Relaxed crystal structures

CdCr2Se4 (Fd-3m), relaxed in PBE:
{"group": "Fd-3m", "origin": 2, "cell": {"a": 10.858}, "sites": [["Cd", "8a", 0.125, 0.125, 0.125], ["Cr", "16d", 0.5, 0.5, 0.5], ["Se", "32e", 0.2656, 0.2656, 0.2656]]}

CrSeCl (F-43m), relaxed in PBE:
{"group": "F-43m", "cell": {"a": 10.289}, "sites": [["Cr", "16e", 0.1235, 0.1235, 0.1235], ["Se", "16e", 0.8832, 0.8832, 0.8832], ["Cl", "16e", 0.3659, 0.3659, 0.3659]]}

CrSeCl (I41md), relaxed in PBE:
{"group": "I4_1md", "cell": {"a": 7.3, "c": 10.032}, "sites": [["Cr", "8b", 0, 0.2551, 0.625], ["Se", "8b", 0, 0.234, 0.379], ["Cl", "8b", 0, 0.2705, 0.8757]]}

CrSeF (I41md), relaxed in PBE:
{"group": "I4_1md", "cell": {"a": 6.879, "c": 9.619}, "sites": [["Cr", "8b", 0, 0.2397, 0.625], ["Se", "8b", 0, 0.2444, 0.3729], ["F", "8b", 0, 0.3098, 0.8651]]}

CrSeF (I4/m), relaxed in PBE:
{"group": "I4/m", "cell": {"a": 11.261, "c": 3.393}, "sites": [["Cr", "8h", 0.3583, 0.1627, 0], ["Se", "8h", 0.1389, 0.181, 0], ["F", "8h", 0.5411, 0.1405, 0]]}

CrSeF (Cm), relaxed in PBE:
{"group": "Cm", "cell": {"a": 11.083, "b": 6.763, "c": 5.715, "beta": 98.69}, "sites": [["Cr", "4b", 0, 0.2678, 0], ["Cr", "2a", 0.2514, 0, 0.5685], ["Cr", "2a", 0.2891, 0.5, 0.4946], ["Se", "4b", 0.1238, 0.2656, 0.4003], ["F", "4b", 0.8765, 0.2703, 0.6748], ["Se", "2a", 0.8643, 0, 0.108], ["Se", "2a", 0.1371, 0, 0.91], ["F", "2a", 0.909, 0.5, 0.1089], ["F", "2a", 0.082, 0.5, 0.8786]]}

CrSeCl (Pnma), relaxed in PBE:
{"group": "Pbnm", "cell": {"a": 5.959, "b": 12.291, "c": 3.586}, "sites": [["Cr", "4c", -0.017, 0.8738, 0.25], ["Se", "4c", 0.2304, 0.0353, 0.25], ["Cl", "4c", 0.7917, 0.215, 0.25]]}
